Relaxed surfaces of SrGaC3 (P6/mmm)

Miller indices refer to the conventional cell with roughly a = 4.3 Å, c = 9.7 Å. A slab's termination, or an adsorbate's site, needn't be the most stable one. Unless it was free, the lattice is the bulk crystal's, which may come from another functional.

A (0001) slab (12 C, 4 Ga and 4 Sr atoms), relaxed in r2SCAN with the first 10 atoms held:
20
Lattice="4.3327 0 0 -2.1663 3.7522 0 0 0 31.6307" pbc="T T F"
Sr 0 0 12.06
C 1.443 0 14.564
C 2.889 0 14.564
C -0.722 1.25 14.564
C 0.722 1.25 14.564
C -1.445 2.502 14.564
C 1.445 2.502 14.564
Sr 0 0 17.067
Ga 2.166 1.251 19.247
Ga 0 2.501 19.247
Sr 0 0 7.661
Ga 2.166 1.251 9.85
Ga 0 2.501 9.85
Sr 0 0 21.417
C 1.443 0 23.964
C 2.889 0 23.964
C -0.722 1.25 23.964
C 0.722 1.25 23.964
C -1.445 2.502 23.964
C 1.445 2.502 23.964

A (10-12) slab (24 C, 8 Ga and 8 Sr atoms), relaxed in r2SCAN with the first 15 atoms held:
40
Lattice="4.3327 0 0 0 12.0024 0 0 0 26.1379" pbc="T T F"
Sr 2.166 3.011 11.016
Sr 0 9.264 11.218
C 1.445 5.746 11.606
C 2.888 5.746 11.606
Ga 2.166 11.748 11.605
C 0.723 4.964 12.581
C 3.61 4.964 12.581
C 1.445 4.183 13.557
C 2.888 4.183 13.557
Ga 2.166 10.184 13.557
Sr 0 0.665 13.944
Sr 2.166 6.918 14.146
C 0.722 3.4 14.534
C 3.611 3.4 14.534
Ga 0 9.402 14.533
Ga 2.166 3.214 7.792
Sr 0 5.476 7.899
Sr 2.166 11.749 8.129
C 1.498 9.226 8.216
C 2.835 9.226 8.216
Ga 0 2.249 8.649
C 0.717 8.166 8.774
C 3.616 8.166 8.774
C 1.446 7.266 9.646
C 2.887 7.266 9.646
Ga 0 0.574 10.617
C 0.717 6.484 10.613
C 3.616 6.484 10.613
C 1.447 2.617 15.493
C 2.886 2.617 15.493
C 0.72 1.814 16.451
C 3.613 1.814 16.451
Ga 0 7.632 16.468
Sr 2.166 10.065 17.205
Sr 0 4.453 17.253
Ga 2.166 6.68 17.327
C 1.453 0.983 17.379
C 2.879 0.983 17.379
C 0.662 0.059 18.13
C 3.671 0.059 18.13

A (10-13) slab (30 C, 10 Ga and 10 Sr atoms), relaxed in r2SCAN:
50
Lattice="4.3327 0 0 2.1663 14.6442 0 0 0 26.5992" pbc="T T F"
Sr 4.333 0.65 7.941
C 3.636 12.981 8.061
C 5.03 12.981 8.061
Ga 4.333 4.961 8.205
C 2.899 11.847 8.57
C 5.767 11.847 8.57
Ga 2.167 3.824 8.711
Sr 2.167 7.224 8.841
C 3.609 10.809 9.263
C 5.056 10.809 9.263
C 2.887 9.81 10.034
C 5.779 9.809 10.034
Ga 2.166 1.971 10.378
Sr 4.333 13.349 10.587
C 3.611 8.822 10.809
C 5.055 8.822 10.809
Ga 4.333 1.145 11.343
Sr 4.333 4.391 11.376
C 1.446 7.867 11.625
C 2.887 7.867 11.625
C 3.607 6.938 12.473
C 5.058 6.938 12.473
Sr 2.166 10.398 12.815
Ga 2.166 13.848 12.931
C 1.441 5.992 13.3
C 2.892 5.992 13.3
Ga 4.333 12.779 13.668
Sr 2.166 1.586 13.785
C 3.607 5.045 14.126
C 5.058 5.045 14.126
C 1.446 4.116 14.975
C 2.887 4.116 14.974
Sr 4.333 7.593 15.223
Ga 4.333 10.838 15.256
C 0.722 3.161 15.79
C 3.611 3.161 15.79
Sr 2.166 13.278 16.012
Ga 2.166 10.012 16.221
C 1.446 2.174 16.565
C 2.887 2.174 16.565
C 0.724 1.174 17.337
C 3.609 1.174 17.337
Sr 2.166 4.759 17.758
Ga 2.166 8.159 17.888
C 1.434 0.136 18.03
C 2.899 0.136 18.03
Ga 4.332 7.023 18.395
C 2.863 13.647 18.539
C 5.802 13.647 18.539
Sr 4.333 11.333 18.658

A (10-12) slab (24 C, 8 Ga and 8 Sr atoms), relaxed in r2SCAN:
40
Lattice="4.3327 0 0 0 12.0024 0 0 0 26.9112" pbc="T T F"
Sr 0 0.814 7.639
Ga 2.166 3.463 7.655
C 1.464 10.713 8.396
C 2.869 10.713 8.396
C 0.738 9.714 9.126
C 3.595 9.714 9.126
Ga 2.166 2.913 10.037
C 1.443 8.838 10.011
C 2.89 8.838 10.011
Sr 0 5.312 10.077
Sr 2.166 11.702 10.757
C 0.722 8.006 10.955
C 3.611 8.006 10.955
Ga 0 2.272 11.136
C 1.447 7.207 11.914
C 2.885 7.207 11.914
C 0.72 6.463 12.925
C 3.613 6.463 12.925
Ga 0 0.606 13.002
Sr 2.166 3.099 13.392
Sr 0 9.176 13.519
Ga 2.166 11.668 13.909
C 1.446 5.811 13.986
C 2.886 5.811 13.986
C 0.719 5.067 14.997
C 3.614 5.067 14.997
Ga 2.166 10.003 15.775
C 1.445 4.269 15.956
C 2.888 4.269 15.956
Sr 0 0.573 16.154
Sr 2.166 6.963 16.834
C 0.724 3.436 16.9
C 3.609 3.436 16.9
Ga 0 9.361 16.875
C 1.429 2.56 17.785
C 2.904 2.56 17.785
C 0.702 1.562 18.515
C 3.63 1.562 18.515
Ga 0 8.812 19.257
Sr 2.166 11.461 19.272

A (10-11) slab (18 C, 6 Ga and 6 Sr atoms), relaxed in r2SCAN with the first 13 atoms held:
30
Lattice="4.3327 0 0 2.1663 10.0907 0 0 0 25.6201" pbc="T T F"
C 2.888 7.765 10.954
C 5.777 7.765 10.954
Sr 2.166 4.976 11.183
Ga 4.333 2.487 11.534
C 3.61 7.3 12.114
C 5.056 7.3 12.114
Ga 2.166 2.022 12.695
Sr 2.166 9.624 13.045
C 2.888 6.835 13.274
C 5.777 6.835 13.274
C 3.611 6.37 14.437
C 5.054 6.37 14.437
Sr 4.333 3.581 14.666
Sr 4.333 6.88 7.556
Ga 2.166 4.405 8.026
C 2.857 8.793 8.694
C 5.809 8.793 8.694
Sr 2.166 0.946 9.031
Ga 4.333 3.657 9.077
C 3.61 8.315 9.831
C 5.055 8.315 9.831
Ga 2.166 1.012 15.133
C 1.447 6.09 15.638
C 2.885 6.09 15.638
Ga 4.333 0.497 16.266
C 3.619 6.091 16.891
C 5.047 6.091 16.891
Sr 4.333 8.705 17.826
C 1.506 6.475 18.018
C 2.827 6.475 18.018

A (10-11) slab (18 C, 6 Ga and 6 Sr atoms), relaxed in r2SCAN:
30
Lattice="4.3327 0 0 2.1663 10.0907 0 0 0 24.6868" pbc="T T F"
Sr 4.332 6.495 7.642
C 3.674 9.118 7.771
C 4.991 9.118 7.771
Ga 2.166 4.306 8.293
C 2.88 8.76 8.903
C 5.785 8.76 8.903
Ga 4.333 3.636 9.376
Sr 2.166 1.128 9.501
C 3.617 8.278 10.058
C 5.049 8.278 10.058
C 2.889 7.769 11.191
C 5.776 7.769 11.191
Sr 2.166 4.977 11.438
Ga 4.333 2.459 11.73
C 3.617 7.3 12.343
C 5.049 7.3 12.343
Ga 2.166 2.051 12.956
Sr 2.166 9.624 13.249
C 2.889 6.831 13.495
C 5.776 6.831 13.495
C 3.617 6.322 14.629
C 5.049 6.322 14.628
Sr 4.333 3.382 15.186
Ga 2.166 0.874 15.31
C 1.453 5.84 15.783
C 2.88 5.84 15.783
Ga 4.333 0.204 16.393
C 3.674 5.483 16.916
C 4.991 5.483 16.916
Sr 4.333 8.105 17.044
